Relaxed surfaces of Ag2CdSnS2Se2 (P21)

Miller indices refer to the conventional cell with roughly a = 6.0 Å, b = 11.6 Å, c = 6.0 Å, beta = 90.3°. A slab's termination, or an adsorbate's site, needn't be the most stable one. Unless it was free, the lattice is the bulk crystal's, which may come from another functional.

A (001) slab (8 Ag, 4 Cd, 8 S, 8 Se and 4 Sn atoms), relaxed in r2SCAN+rVV10 with the first 20 atoms held:
32
Lattice="5.9618 0 0 0 11.5681 0 0 0 29.4037" pbc="T T F"
S 5.935 1.372 11.537
Se 3.007 10.11 11.667
Se 2.955 4.326 11.757
S 0.027 7.156 11.887
Ag 4.73 2.877 13.124
Ag 1.35 0.005 13.18
Sn 1.508 5.786 13.242
Cd 4.522 8.685 13.284
Se 3.059 1.458 14.621
S 0.054 4.412 14.625
Se 2.901 7.242 14.783
S 5.906 10.196 14.779
Cd 1.438 2.901 16.119
Sn 4.452 0.002 16.162
Ag 4.61 5.789 16.224
Ag 1.23 8.661 16.28
S 5.933 1.372 17.517
Se 3.005 10.11 17.647
Se 2.953 4.326 17.737
S 0.025 7.156 17.867
Se 3.324 1.453 8.538
Ag 1.534 11.316 8.475
S 5.641 9.875 8.656
Sn 4.574 11.432 10.142
Cd 1.903 2.425 10.474
Ag 1.014 8.945 10.531
Ag 4.946 3.161 18.872
Cd 4.057 8.209 18.93
Sn 1.385 5.648 19.261
S 0.319 4.091 20.748
Ag 4.425 5.532 20.929
Se 2.636 7.237 20.866

A (110) slab (16 Ag, 8 Cd, 16 S, 16 Se and 8 Sn atoms), relaxed in r2SCAN+rVV10 with the first 24 atoms held:
64
Lattice="11.9603 0 0 0.002 13.014 0 0 0 24.9989" pbc="T T F"
Se 3.072 5.247 10.563
Se 9.052 5.247 10.563
S 5.807 11.807 10.649
S 11.787 11.807 10.649
Cd 1.573 3.222 11.343
Cd 7.553 3.222 11.343
Cd 4.409 9.776 11.252
Cd 10.389 9.776 11.252
S 3.067 1.244 11.882
S 9.047 1.244 11.882
Se 0.046 7.816 11.947
Se 6.026 7.816 11.947
Ag 1.47 12.391 12.499
Ag 7.45 12.391 12.499
Ag 4.512 5.755 12.749
Ag 10.492 5.755 12.749
S 0.175 3.91 13.347
S 6.155 3.91 13.347
Se 2.91 10.316 13.354
Se 8.89 10.316 13.354
Ag 4.568 2.02 13.728
Ag 10.548 2.02 13.728
Ag 1.412 8.29 14.188
Ag 7.393 8.29 14.188
Se 3.355 12.994 7.73
S 6.494 6.783 7.813
Se 9.428 12.918 7.784
S 0.481 6.618 7.898
Ag 7.539 1.388 8.342
Ag 10.587 7.966 8.439
Ag 4.608 8.108 8.402
Ag 4.95 5.222 8.85
Ag 11.105 4.865 9.041
Ag 1.695 11.788 9.134
Se 0.169 2.511 9.222
Ag 7.71 11.602 9.16
S 8.792 9.223 9.339
S 2.765 9.267 9.347
Se 5.784 2.747 9.41
Sn 4.343 0.636 9.876
Sn 10.483 0.739 9.944
Sn 1.553 7.231 9.965
Sn 7.521 7.219 9.962
S 2.861 6.3 14.563
S 8.791 6.259 14.553
Se 11.832 12.833 14.595
Se 5.916 12.917 14.603
Sn 4.598 10.822 15.229
Sn 1.592 4.328 15.309
Sn 7.489 4.309 15.344
Sn 10.363 10.847 15.354
Cd 1.997 0.321 15.941
Se 3.245 2.556 15.998
Se 9.194 2.579 15.999
Cd 10.699 6.41 16.048
Cd 4.863 6.773 15.953
S 11.602 8.831 15.968
Cd 8.004 0.296 16.086
S 5.921 9.023 16.086
Ag 1.585 9.967 16.676
S 9.089 11.44 17.237
S 3.28 11.537 17.16
Se 6.1 4.983 17.285
Se 0.307 4.967 17.355

A (011) slab (8 Ag, 4 Cd, 8 S, 8 Se and 4 Sn atoms), relaxed in r2SCAN+rVV10 with the first 12 atoms held:
32
Lattice="5.9618 0 0 -0.002 13.0224 0 0 0 24.4595" pbc="T T F"
Ag 4.73 3.204 10.531
Ag 1.23 9.792 10.679
S 0.054 5.257 11.159
Se 3.005 11.706 11.228
Ag 1.35 0.679 11.9
Ag 4.61 7.215 11.947
Se 3.059 2.631 12.512
S 0.025 9.183 12.78
Cd 1.438 4.601 13.181
Cd 4.52 11.183 13.319
S 5.906 0.19 13.952
Se 2.953 6.609 13.964
Se 3.096 12.794 7.205
S 0.102 6.355 7.454
Cd 1.868 1.608 8.487
Se 3.076 3.886 8.526
Cd 4.939 8.209 8.571
S 0.049 10.448 8.577
Sn 1.521 5.739 9.228
Sn 4.478 12.192 9.164
S 5.851 1.086 9.907
Se 2.85 7.788 10.061
Sn 4.458 2.072 14.557
Sn 1.485 8.588 14.631
S 5.793 4.063 15.118
Se 2.815 10.674 15.348
Ag 1.76 0.13 15.549
Ag 4.901 6.432 15.578
Ag 1.604 2.93 16.201
Ag 4.625 9.294 16.295
S 0.516 7.896 16.746
Se 3.503 1.478 16.849

A (101) slab (12 Ag, 6 Cd, 12 S, 12 Se and 6 Sn atoms), relaxed in r2SCAN+rVV10:
48
Lattice="8.4457 0 0 0 11.5681 0 0 0 27.0665" pbc="T T F"
Se 0.184 10.282 7.05
S 4.454 4.554 7.255
Ag 7.354 8.484 8.1
Cd 5.541 2.826 8.387
Se 2.331 7.546 8.782
Se 1.914 1.738 9.084
Sn 4.204 5.923 9.221
Sn 0.121 11.48 9.199
S 6.34 0.983 9.631
S 6.456 6.877 9.562
Ag 3.809 0.27 9.906
Ag 0.575 6.105 9.906
Ag 1.88 8.343 11.24
Ag 6.401 2.925 11.331
Se 4.237 4.423 11.329
Cd 6.522 8.731 11.312
S 0.122 10.221 11.307
Cd 2.143 2.804 11.498
S 0.061 4.318 11.535
Se 4.134 9.89 11.559
Ag 0.092 0.036 13.445
Se 6.282 1.45 13.544
Sn 8.427 5.707 13.535
S 1.951 7.142 13.477
Se 6.4 7.234 13.523
Sn 4.255 11.491 13.532
S 2.284 1.358 13.589
Ag 4.144 5.82 13.622
Se 0.102 4.106 15.508
S 4.175 10.102 15.532
Cd 2.093 8.588 15.569
Ag 6.281 8.709 15.736
Se 8.445 10.207 15.738
Ag 2.355 2.559 15.827
Cd 6.16 2.947 15.755
S 4.113 4.437 15.76
Ag 3.66 0.321 17.161
Ag 0.426 6.055 17.161
S 6.342 6.767 17.435
S 6.225 1.093 17.505
Sn 0.032 0.138 17.846
Sn 4.115 5.696 17.867
Se 2.322 7.522 17.982
Se 1.905 1.762 18.284
Cd 7.141 8.61 18.68
Ag 5.328 2.7 18.966
S 8.227 10.338 19.811
Se 4.052 4.498 20.017
